Relaxed structures: SiH on ZrSe2

In the stack, the two sheets are strained by up to about 3% to share a cell.

The stack (H14Se14Si14Zr7), relaxed in r2SCAN+rVV10:
49
Lattice="10.1242 0 0 -5.0621 8.7679 0 0 0 23.5526" pbc="T T F"
Se 4.339 0.834 7.013
Se 0.724 2.087 7.013
Se 7.232 3.34 7.014
Se 3.615 4.593 7.013
Se 0 5.845 7.014
Se -3.616 7.098 7.013
Se 2.894 8.351 7.013
Zr 0 0 8.568
Zr 6.509 1.252 8.566
Zr 2.891 2.505 8.566
Zr -0.723 3.758 8.566
Zr 5.786 5.011 8.567
Zr 2.17 6.262 8.566
Zr -1.447 7.515 8.566
Se 2.171 0.414 10.122
Se 8.679 1.674 10.118
Se 5.06 2.921 10.108
Se 1.445 4.174 10.124
Se -2.172 5.43 10.122
Se 4.338 6.681 10.124
Se 0.728 7.932 10.118
H 8.263 0.584 12.839
H 1.755 1.843 12.837
H 5.374 3.094 12.845
H -1.134 4.343 12.836
H 2.48 5.599 12.836
H 6.097 6.851 12.834
H -0.417 8.103 12.839
Si 8.265 0.585 14.33
Si 1.756 1.843 14.329
Si 5.374 3.093 14.335
Si -1.135 4.343 14.328
Si 2.479 5.599 14.328
Si 6.096 6.851 14.327
Si -0.415 8.102 14.33
Si 0.311 0.171 15.066
Si 3.925 1.422 15.067
Si 7.543 2.674 15.067
Si 1.033 3.929 15.067
Si 4.648 5.18 15.066
Si -1.86 6.431 15.066
Si 1.755 7.686 15.067
H 0.31 0.17 16.557
H 3.925 1.423 16.558
H 7.543 2.675 16.559
H 1.033 3.928 16.558
H 4.649 5.181 16.558
H -1.859 6.432 16.558
H 1.756 7.685 16.558
